Relaxed point defects in CdZnMg4Te2Se4 (P21)

Each is one defect in a periodic cell, named by the atoms that it adds and removes. Nearby atoms may have rearranged, and its site needn't be the most stable one. Unless it was free, the lattice is the bulk crystal's, which may come from another functional.

Zn in place of one Te atom (Cd4Mg16Se16Te7Zn5, charge +1, atomic moments summing to 0.5 μB), relaxed in r2SCAN+rVV10:
48
Lattice="8.6011 -6.0347 0.0221 8.6011 6.0347 0.0221 0.0107 0 12.8545" pbc="T T T"
Te 5.307 1.692 1.1
Te 13.908 1.745 1.105
Te 9.715 -4.484 1.213
Zn 3.206 -0.011 1.177
Cd 7.535 -0.025 1.206
Zn 11.9 0.083 1.228
Te 9.76 1.635 1.164
Cd 16.015 -0.063 1.271
Se 3.28 -1.276 3.283
Se 11.837 -1.273 3.281
Mg 5.387 -2.76 3.41
Mg 9.721 -2.769 3.403
Se 7.55 -1.402 3.438
Mg 5.366 3.325 3.407
Mg 9.738 3.313 3.389
Se 7.549 4.637 3.567
Se 9.716 -4.326 5.449
Mg 3.255 0.269 5.351
Mg 7.559 0.27 5.381
Mg 11.847 0.266 5.361
Se 5.399 1.705 5.406
Se 9.711 1.706 5.386
Mg 16.163 0.277 5.496
Se 13.998 1.691 5.465
Se 3.25 -1.33 7.386
Se 7.535 -1.325 7.422
Se 11.866 -1.309 7.415
Mg 5.389 3.289 7.434
Mg 9.71 3.267 7.422
Mg 5.391 -2.76 7.475
Mg 9.708 -2.729 7.464
Se 7.55 4.719 7.559
Mg 16.139 0.476 9.335
Se 9.71 1.574 9.35
Mg 3.244 0.209 9.418
Mg 7.53 0.235 9.444
Mg 11.894 0.236 9.449
Se 9.737 -4.361 9.482
Se 5.375 1.682 9.467
Se 13.976 1.75 9.623
Cd 9.554 2.984 11.539
Zn 5.102 2.761 11.578
Zn 5.306 -2.926 11.684
Te 7.443 -1.408 11.659
Te 3.197 -1.333 11.735
Cd 9.755 -2.961 11.75
Te 12.043 -1.29 11.792
Zn 7.29 3.896 12.556

Zn in place of one Te atom (Cd4Mg16Se16Te7Zn5, charge +3, atomic moments summing to 0.5 μB), relaxed in r2SCAN+rVV10:
48
Lattice="8.6011 -6.0347 0.0221 8.6011 6.0347 0.0221 0.0107 0 12.8545" pbc="T T T"
Te 13.925 1.68 1.015
Zn 7.604 3.297 0.987
Te 9.82 -4.424 1.128
Te 5.35 1.78 1.062
Cd 7.484 -0.159 1.159
Zn 3.172 -0.09 1.197
Zn 12.013 -0.062 1.211
Cd 16.151 0.06 1.201
Te 9.738 1.617 1.26
Se 3.328 -1.279 3.281
Se 11.773 -1.25 3.291
Mg 5.409 -2.807 3.362
Mg 9.669 -2.759 3.384
Se 7.519 -1.381 3.436
Se 7.535 4.534 3.388
Mg 5.237 3.304 3.48
Mg 9.836 3.307 3.536
Se 9.678 -4.345 5.378
Mg 3.236 0.288 5.352
Mg 7.521 0.292 5.395
Mg 11.821 0.293 5.38
Mg 16.14 0.275 5.378
Se 5.364 1.721 5.443
Se 13.991 1.674 5.408
Se 9.681 1.71 5.477
Mg 5.374 -2.726 7.399
Mg 9.668 -2.725 7.396
Se 3.234 -1.317 7.359
Se 7.515 -1.298 7.419
Se 11.803 -1.292 7.398
Mg 5.336 3.339 7.448
Se 7.504 4.739 7.415
Mg 9.678 3.334 7.467
Mg 16.078 0.56 9.116
Mg 3.263 0.27 9.331
Se 9.714 -4.385 9.389
Mg 7.483 0.273 9.426
Mg 11.795 0.321 9.358
Se 9.613 1.707 9.463
Se 5.372 1.773 9.515
Se 13.913 1.774 9.533
Zn 5.36 -2.968 11.59
Cd 9.749 -2.974 11.603
Te 7.457 -1.424 11.602
Zn 4.897 2.825 11.583
Te 3.362 -1.228 11.715
Te 11.94 -1.204 11.72
Cd 10 2.923 11.686

Zn in place of one Te atom (Cd4Mg16Se16Te7Zn5, charge -1, atomic moments summing to 0.5 μB), relaxed in r2SCAN+rVV10:
48
Lattice="8.6011 -6.0347 0.0221 8.6011 6.0347 0.0221 0.0107 0 12.8545" pbc="T T T"
Te 5.105 2.017 0.822
Te 9.679 -4.378 1.13
Cd 7.302 0.249 1.102
Cd 16.031 0.023 1.163
Zn 3.243 0.177 1.188
Te 13.789 1.679 1.174
Zn 11.756 -0.14 1.337
Te 9.736 1.588 1.298
Se 7.462 -1.305 3.333
Se 3.224 -1.241 3.256
Mg 5.274 3.292 3.291
Mg 5.34 -2.74 3.406
Mg 9.638 -2.719 3.356
Mg 9.678 3.328 3.441
Se 7.471 4.652 3.424
Se 11.767 -1.279 3.552
Se 5.374 1.661 5.295
Se 9.658 -4.348 5.379
Mg 3.211 0.237 5.367
Mg 7.531 0.226 5.385
Mg 16.123 0.218 5.451
Se 9.665 1.729 5.495
Se 13.985 1.716 5.502
Mg 11.819 0.293 5.555
Mg 5.442 3.221 7.332
Mg 9.714 -2.804 7.441
Se 7.548 -1.361 7.44
Se 3.246 -1.349 7.447
Se 11.892 -1.397 7.501
Se 7.587 4.685 7.499
Mg 5.386 -2.822 7.597
Mg 9.737 3.166 7.639
Se 5.484 1.633 9.343
Se 9.733 -4.367 9.46
Mg 7.636 0.206 9.493
Mg 3.283 0.272 9.464
Mg 16.18 0.279 9.559
Se 9.931 1.383 9.557
Se 13.954 1.617 9.682
Mg 12.086 -0.288 9.833
Zn 5.204 3.566 10.83
Cd 9.922 -2.714 11.633
Te 7.562 4.537 11.643
Zn 5.331 -3.031 11.718
Te 7.422 -1.431 11.709
Cd 9.839 2.933 11.714
Te 3.35 -1.279 11.787
Zn 12.169 -1.574 12.368

Zn in place of one Te atom (Cd4Mg16Se16Te7Zn5, charge -3, atomic moments summing to 0.4 μB), loosely relaxed in r2SCAN+rVV10:
48
Lattice="8.6011 -6.0347 0.0221 8.6011 6.0347 0.0221 0.0107 0 12.8545" pbc="T T T"
Te 9.773 -4.25 0.968
Te 5.284 1.824 0.956
Cd 7.396 0.069 1.219
Cd 16.184 0.109 1.152
Zn 3.244 0.216 1.209
Te 13.887 1.735 1.218
Zn 11.902 -0.108 1.258
Te 9.783 1.558 1.314
Mg 9.753 -2.776 3.296
Se 3.218 -1.247 3.28
Mg 5.323 3.268 3.291
Mg 5.366 -2.708 3.424
Mg 9.672 3.32 3.412
Se 7.494 4.683 3.426
Se 7.565 -1.396 3.485
Se 11.835 -1.273 3.535
Se 5.391 1.659 5.338
Se 9.686 -4.362 5.353
Mg 3.23 0.227 5.38
Mg 16.117 0.248 5.442
Mg 7.557 0.23 5.451
Mg 11.822 0.27 5.545
Se 9.676 1.745 5.489
Se 13.974 1.735 5.517
Mg 9.714 -2.833 7.448
Se 3.239 -1.351 7.444
Mg 5.376 3.214 7.398
Se 7.558 -1.37 7.485
Se 11.854 -1.379 7.504
Se 7.497 4.7 7.467
Mg 5.387 -2.813 7.63
Mg 9.666 3.247 7.6
Se 9.623 -4.525 9.341
Se 5.451 1.564 9.337
Mg 3.236 0.252 9.5
Se 9.792 1.533 9.495
Mg 7.613 0.18 9.573
Mg 16.034 0.217 9.594
Se 13.87 1.637 9.675
Mg 11.857 -0.258 9.922
Zn 5.081 3.458 10.923
Cd 10.094 -2.422 11.104
Zn 5.296 -3.014 11.724
Te 7.411 -1.506 11.737
Cd 9.777 2.958 11.746
Te 7.499 4.516 11.696
Te 3.312 -1.289 11.821
Zn 12.127 -1.479 12.271

One interstitial Zn atom (Cd8Mg32Se32Te16Zn9, charge +2), relaxed in r2SCAN+rVV10:
97
Lattice="8.6011 -12.0695 0.0221 -8.6011 -12.0695 -0.0221 8.5904 0 -12.8324" pbc="T T T"
Te 5.313 -10.369 -11.753
Te 5.237 -16.417 -11.741
Te 1.153 -10.549 -11.712
Te 13.835 -10.372 -11.731
Te 5.331 -4.339 -11.736
Cd 7.467 -18.093 -11.637
Zn 11.894 -18.061 -11.609
Te 9.774 -16.546 -11.636
Cd 7.478 -12.119 -11.623
Zn 11.849 -12.089 -11.598
Te 9.758 -10.531 -11.609
Cd 7.483 -6.115 -11.635
Zn 11.863 -6.087 -11.619
Te 9.765 -4.51 -11.59
Zn 3.367 -12.061 -11.54
Cd 15.953 -12.092 -11.492
Se 3.251 -7.352 -9.574
Se 3.237 -19.436 -9.534
Se 3.245 -13.396 -9.52
Se 11.847 -13.395 -9.516
Mg 5.344 -20.903 -9.433
Se 7.511 -19.538 -9.426
Mg 1.121 -14.87 -9.434
Mg 5.359 -14.873 -9.42
Mg 9.715 -14.857 -9.437
Se -1.071 -13.53 -9.377
Se 7.525 -13.52 -9.393
Mg 5.358 -8.834 -9.429
Mg 9.714 -8.838 -9.406
Mg 1.107 -8.745 -9.428
Se 7.529 -7.489 -9.385
Mg 5.344 -2.804 -9.411
Mg 3.215 -17.906 -7.457
Mg 3.228 -11.841 -7.455
Mg 7.53 -11.844 -7.457
Mg 11.832 -11.848 -7.459
Se 1.086 -10.392 -7.483
Mg 3.223 -5.825 -7.477
Se 5.373 -22.482 -7.412
Mg 7.532 -17.884 -7.45
Se 5.363 -16.469 -7.411
Se 1.086 -16.448 -7.418
Se 9.686 -16.446 -7.425
Mg -1.069 -11.835 -7.443
Se 5.374 -10.416 -7.411
Se 9.688 -10.406 -7.353
Mg 7.542 -5.829 -7.431
Se 5.377 -4.403 -7.409
Mg 5.388 -20.895 -5.376
Se 3.225 -19.479 -5.387
Mg 1.068 -14.867 -5.384
Mg 5.365 -14.872 -5.388
Mg 9.674 -14.873 -5.391
Se -1.08 -13.42 -5.416
Se 3.226 -13.436 -5.429
Se 7.515 -13.434 -5.418
Mg 1.068 -8.838 -5.405
Mg 5.368 -8.828 -5.378
Se -1.077 -7.384 -5.429
Se 3.223 -7.404 -5.434
Se 7.526 -7.404 -5.369
Mg 5.393 -2.805 -5.387
Se 3.237 -1.376 -5.442
Mg 9.673 -8.814 -5.346
Mg -5.24 -11.868 -3.485
Mg -1.106 -17.858 -3.403
Mg 3.257 -17.86 -3.396
Se 1.081 -16.522 -3.418
Mg 3.227 -11.864 -3.409
Mg 7.378 -11.852 -3.45
Mg -1.098 -11.837 -3.407
Se 1.078 -10.492 -3.439
Mg -1.104 -5.825 -3.396
Mg 3.242 -5.849 -3.396
Se 1.081 -4.457 -3.448
Se -3.258 -16.418 -3.334
Se 5.385 -16.392 -3.295
Se 9.68 -10.569 -3.257
Se -3.213 -10.354 -3.315
Se 5.321 -10.363 -3.299
Cd 1.125 -20.864 -1.154
Te -1.245 -19.53 -1.198
Zn -3.127 -15.228 -1.222
Zn 5.19 -15.192 -1.188
Cd 1.122 -15.107 -1.189
Te -1.179 -13.523 -1.202
Te 7.459 -13.507 -1.153
Zn -7.541 -11.989 -1.165
Zn -3.241 -9.066 -1.219
Cd 1.128 -9.128 -1.177
Zn 5.294 -9.087 -1.202
Te -1.145 -7.521 -1.201
Cd 1.141 -3.195 -1.166
Te 3.404 -19.385 -1.072
Te -5.265 -13.399 -1.081
Te 3.328 -13.389 -1.075
Te 3.302 -7.396 -1.079
